Relaxed crystal structures

CrSb2S4I (C2/m), relaxed in r2SCAN+rVV10:
{"group": "C2/m", "cell": {"a": 11.965, "b": 3.717, "c": 9.76, "beta": 116.07}, "sites": [["Cr", "2a", 0, 0, 0], ["Sb", "4i", 0.2149, 0, 0.7733], ["S", "4i", 0.1543, 0, 0.2649], ["S", "4i", 0.3889, 0, 0.049], ["I", "2d", 0, 0.5, 0.5]]}

CsCr2NS2 (Pmm2), relaxed in r2SCAN+rVV10:
{"group": "Pmm2", "cell": {"a": 3.807, "b": 7.357, "c": 4.057}, "sites": [["Cs", "1a", 0, 0, 0], ["Cr", "1b", 0, 0.5, 0.4801], ["Cr", "1d", 0.5, 0.5, 0.9408], ["N", "1b", 0, 0.5, 0.0023], ["S", "2h", 0.5, 0.2875, 0.4989]]}

RbCrSCl (P4/nmm), relaxed in r2SCAN+rVV10:
{"group": "P4/nmm", "origin": 2, "cell": {"a": 4.664, "c": 9.391}, "sites": [["Rb", "2c", 0.25, 0.25, 0.3085], ["Cr", "2c", 0.25, 0.25, 0.9294], ["S", "2a", 0.75, 0.25, 0], ["Cl", "2c", 0.25, 0.25, 0.6556]]}

NiCr2Se2S2 (C2/m), relaxed in r2SCAN+rVV10:
{"group": "I2/m", "cell": {"a": 6.108, "b": 3.52, "c": 11.226, "beta": 92.49}, "sites": [["Ni", "2a", 0, 0, 0], ["Cr", "4i", 0.0031, 0, 0.2597], ["S", "4i", 0.3482, 0, 0.3693], ["Se", "4i", 0.3338, 0, 0.8795]]}

NiCr2Se2S2 (C2/m), relaxed in r2SCAN+rVV10:
{"group": "I2/m", "cell": {"a": 6.1, "b": 3.529, "c": 11.351, "beta": 88.67}, "sites": [["Ni", "2a", 0, 0, 0], ["Cr", "4i", 0.9708, 0, 0.2639], ["Se", "4i", 0.335, 0, 0.3687], ["S", "4i", 0.3132, 0, 0.8752]]}
